Relaxed structures: F-43m InSb(110) on P63/mmc BN(0001)

2 cells of InSb(110) on 11 of BN(0001), with [001] along [5-4-10]; the film is strained by +2.7% and −3.6% in the plane and +0.1% along its normal. The learned potential PET-MAD placed the film on the substrate, for up to three pairs of terminations. DFT then relaxed up to 6 Å on each side of the interface, with the rest of the substrate held and the rest of the film rigid, and the same atoms of each slab alone.

The strained slab of F-43m InSb(110) alone (20 In and 20 Sb atoms), relaxed in r2SCAN+rVV10:
40
Lattice="-1.2511 6.5011 0 -8.758 -2.1671 0 0 0 34.56" pbc="T T F"
Sb -7.735 -0.028 6.613
Sb -3.356 1.056 6.614
In -5.875 1.885 7.46
In -1.496 2.969 7.461
In -7.549 -1.372 9.117
In -3.17 -0.289 9.117
Sb -6.23 4.015 9.235
Sb -1.851 5.099 9.235
Sb -7.794 0.167 11.506
Sb -3.415 1.251 11.506
In -5.979 2.349 11.506
In -1.6 3.432 11.506
In -7.543 -1.444 13.816
In -3.164 -0.36 13.816
Sb -6.23 3.959 13.816
Sb -1.851 5.043 13.816
Sb -7.794 0.167 16.125
Sb -3.415 1.251 16.125
In -5.979 2.349 16.125
In -1.6 3.432 16.125
In -7.543 -1.444 18.434
In -3.164 -0.36 18.434
Sb -6.23 3.959 18.434
Sb -1.851 5.043 18.434
Sb -7.794 0.167 20.744
Sb -3.415 1.251 20.744
In -5.979 2.349 20.744
In -1.6 3.432 20.744
In -7.543 -1.444 23.053
In -3.164 -0.36 23.053
Sb -6.23 3.959 23.053
Sb -1.851 5.043 23.053
Sb -7.803 0.218 25.326
Sb -3.424 1.301 25.326
In -5.991 2.408 25.427
In -1.612 3.491 25.427
In -8.685 4.596 27.091
In -4.307 5.679 27.091
Sb -6.168 3.775 27.927
Sb -1.789 4.858 27.927
